Relaxed surfaces of FeP4 (C2/c)

Miller indices refer to the conventional cell with roughly a = 5.1 Å, b = 10.4 Å, c = 11.1 Å, beta = 91.1°. A slab's termination, or an adsorbate's site, needn't be the most stable one. Unless it was free, the lattice is the bulk crystal's, which may come from another functional.

A (001) slab (4 Fe and 16 P atoms), relaxed in r2SCAN with the first 10 atoms held:
20
Lattice="5.0441 0 0 2.522 5.1902 0 0 0 23.4595" pbc="T T F"
P 4.619 4.225 9.756
P 4.507 1.071 10.04
Fe 6.067 2.595 10.307
P 2.584 4.119 10.573
P 2.472 0.966 10.857
P 5.771 2.414 12.602
P 3.246 4.442 12.697
Fe 2.225 0.788 13.073
P 6.248 4.442 13.448
P 3.723 2.414 13.543
P 1.131 0.469 7.082
P 3.612 2.543 7.156
Fe 5.083 4.094 7.755
P 4.119 0.509 7.862
P 1.577 2.456 7.94
P 1.68 0.64 15.466
Fe 3.228 2.266 15.557
P 6.696 3.869 15.56
P 4.688 0.738 16.228
P 4.632 3.834 16.335

A (131) slab (16 Fe and 64 P atoms), relaxed in r2SCAN:
80
Lattice="9.1752 0 0 4.3555 11.4604 0 0 0 23.6427" pbc="T T F"
P 11.431 7.207 6.96
P 9.346 9.878 7.048
P 7.301 4.421 7.161
P 3.155 1.514 7.271
P 10.565 4.076 7.27
P 6.4 1.314 7.376
P 5.597 7.231 7.555
P 12.819 10.266 7.679
Fe 7.622 6.488 7.801
P 9.815 6.048 7.889
Fe 5.611 9.397 7.893
P 8.802 3.071 8.038
P 5.641 3.273 8.004
Fe 3.458 3.701 7.952
P 3.829 6.003 8.03
P 1.458 0.294 8.1
Fe 8.444 0.921 8.121
P 7.785 8.727 8.053
P 4.713 0.273 8.311
P 11.063 8.992 8.274
P 7.313 6.217 9.825
P 5.245 8.97 9.891
P 3.196 3.433 10.004
P 10.511 6.26 10.013
P 8.114 0.488 10.109
P 6.336 3.147 10.139
P 8.549 9.21 10.11
P 2.211 0.368 10.184
Fe 8.48 2.683 10.343
Fe 3.484 5.591 10.311
Fe 10.663 8.529 10.436
Fe 8.663 11.403 10.499
P 5.625 5.166 10.703
P 1.446 2.372 10.755
P 3.59 7.847 10.784
P 8.854 4.993 10.909
P 10.772 10.754 10.863
P 4.634 2.055 11.055
P 6.952 8.059 11.098
P 4.904 10.793 11.18
P 3.072 5.433 12.463
P 10.2 8.167 12.545
P 8.162 2.711 12.588
P 8.297 11.233 12.734
P 6.38 5.472 12.779
P 2.175 2.394 12.888
P 4.387 8.379 12.859
P 11.526 11.06 12.94
Fe 8.488 4.823 13.144
Fe 6.488 7.697 13.206
Fe 4.316 2.083 13.299
Fe 4.492 10.635 13.332
P 6.46 1.618 13.504
P 4.682 4.278 13.534
P 10.585 4.397 13.459
P 8.602 7.016 13.533
P 9.6 1.333 13.638
P 6.64 9.966 13.63
P 11.907 7.256 13.751
P 9.838 10.009 13.818
P 8.083 4.492 15.332
P 6.088 7.234 15.368
Fe 4.352 3.844 15.522
P 2.163 4.472 15.543
P 7.155 1.493 15.639
P 3.994 1.695 15.605
P 9.366 7.499 15.59
P 4.147 10.224 15.613
Fe 9.338 1.065 15.691
Fe 11.54 6.829 15.75
Fe 9.53 9.738 15.842
P 7.336 10.178 15.754
P 4.332 5.96 15.964
P 11.555 8.996 16.088
P 6.396 3.451 16.267
P 2.231 0.689 16.372
P 9.641 3.252 16.372
P 5.495 0.344 16.482
P 7.805 6.348 16.594
P 5.72 9.019 16.683

A (110) slab (12 Fe and 48 P atoms), relaxed in r2SCAN with the first 20 atoms held:
60
Lattice="5.7705 0 0 0.1039 11.0662 0 0 0 27.2522" pbc="T T F"
P 4.147 5.018 11.606
P 0.354 8.423 11.764
P 3.833 0.007 12.155
P 2.386 7.569 12.205
Fe 2.094 5.27 12.348
P 1.802 2.971 12.492
P 0.355 10.533 12.542
P 3.834 2.117 12.933
P 5.811 5.522 13.091
P 5.232 7.637 13.587
P 3.142 10.22 14.016
P 0.907 1.995 14.315
Fe 3.194 8 14.272
P 2.927 5.782 14.374
Fe 1.044 10.759 14.616
P 4.827 4.671 14.859
P 1.077 8.458 14.918
Fe 4.56 2.453 14.961
P 4.612 0.233 15.217
P 2.522 2.815 15.646
P 2.503 8.588 7.126
P 0.527 4.5 7.174
P 0.431 0.246 7.498
P 4.363 7.435 7.866
P 2.668 10.691 7.91
P 3.971 2.986 7.978
Fe 4.273 5.265 7.955
P 0.308 2.472 8.363
P 2.132 5.499 8.471
P 1.609 7.707 8.922
P 5.436 10.449 9.361
Fe 5.338 8.124 9.681
P 3.106 2.054 9.792
P 5.146 5.873 9.834
Fe 3.286 10.801 10.1
P 1.282 4.762 10.351
P 3.203 8.531 10.353
Fe 1.006 2.561 10.463
P 1.08 0.334 10.672
P 4.736 2.89 11.115
P 2.012 4.944 16.187
P 3.83 8.3 16.318
P 0.121 7.491 16.698
P 1.652 10.928 16.68
P 5.425 2.907 16.974
Fe 5.751 5.206 16.972
P 3.839 10.446 17.054
P 1.682 1.952 17.45
P 3.674 5.407 17.725
P 2.957 7.523 18.231
Fe 0.791 7.81 18.639
P 0.794 10.052 18.631
P 4.721 2.004 18.863
Fe 4.413 10.877 19.012
P 0.804 5.013 19.091
Fe 2.568 2.08 19.335
P 4.629 8.528 19.417
P 2.865 4.382 19.474
P 2.364 11.031 19.888
P 0.539 2.945 20.127

A (130) slab (16 Fe and 64 P atoms), relaxed in r2SCAN with the first 30 atoms held:
80
Lattice="9.1752 0 0 0.196 11.0649 0 0 0 25.3254" pbc="T T F"
P 5.019 0.171 10.649
Fe 8.447 2.672 10.583
P 8.75 4.887 10.616
P 8.343 0.453 10.841
P 1.426 2.195 11.07
P 4.655 2.287 11.315
P 7.284 8.569 11.403
Fe 1.48 10.961 11.359
P 1.338 8.662 11.648
P 3.596 10.404 11.877
P 3.19 5.97 12.102
Fe 3.493 8.185 12.135
P 6.921 10.686 12.069
P 6.329 5.682 12.415
P 5.6 7.805 12.549
P 8.131 3.116 12.776
Fe 8.478 5.411 12.786
P 8.825 7.707 12.795
P 2.18 3.017 13.022
P 1.452 5.14 13.156
Fe 4.287 2.637 13.436
P 0.86 0.136 13.502
P 4.591 4.852 13.469
P 4.184 0.419 13.694
P 6.442 2.161 13.923
P 0.496 2.253 14.168
Fe 6.496 10.926 14.212
P 3.125 8.535 14.256
P 6.354 8.627 14.501
P 8.612 10.369 14.73
P 7.193 3.111 7.099
P 1.305 3.381 7.27
Fe 6.86 5.273 7.374
P 0.273 5.361 7.36
P 6.746 7.462 7.526
P 9.161 0.204 7.722
P 4.693 4.861 7.744
Fe 3.44 3.106 8.014
P 3.397 0.832 8.119
P 5.551 2.233 8.269
P 8.868 2.358 8.387
P 2.255 8.686 8.409
Fe 5.352 0.009 8.604
P 5.466 8.789 8.681
P 7.737 10.495 8.992
P 1.887 10.8 9.154
P 7.321 6.023 9.349
Fe 7.633 8.233 9.321
P 1.227 5.771 9.362
P 0.615 7.902 9.638
Fe 3.502 5.367 9.765
P 3.792 7.753 9.792
P 3.086 3.188 10.046
P 6.357 3.039 10.196
P 5.592 5.164 10.351
P 2.762 10.657 14.896
P 8.222 5.89 15.014
Fe 8.503 8.128 15.004
P 2.153 5.644 15.348
P 1.429 7.774 15.446
P 4.685 7.628 15.502
P 3.965 3.043 15.715
Fe 4.341 5.458 15.705
P 7.141 2.922 15.931
P 6.474 5.051 16.057
Fe 0.157 2.579 16.197
P 0.443 4.76 16.349
P 5.878 0.041 16.385
P 9.152 0.332 16.579
P 2.199 1.964 16.585
Fe 2.392 10.875 16.936
P 5.472 2.13 17.131
P 8.035 8.448 17.15
P 2.256 8.639 17.366
P 4.306 10.022 17.388
Fe 4.333 7.855 17.529
P 7.718 10.534 17.83
P 4.548 5.719 18.02
P 6.791 5.361 18.231
P 6.467 7.53 18.393
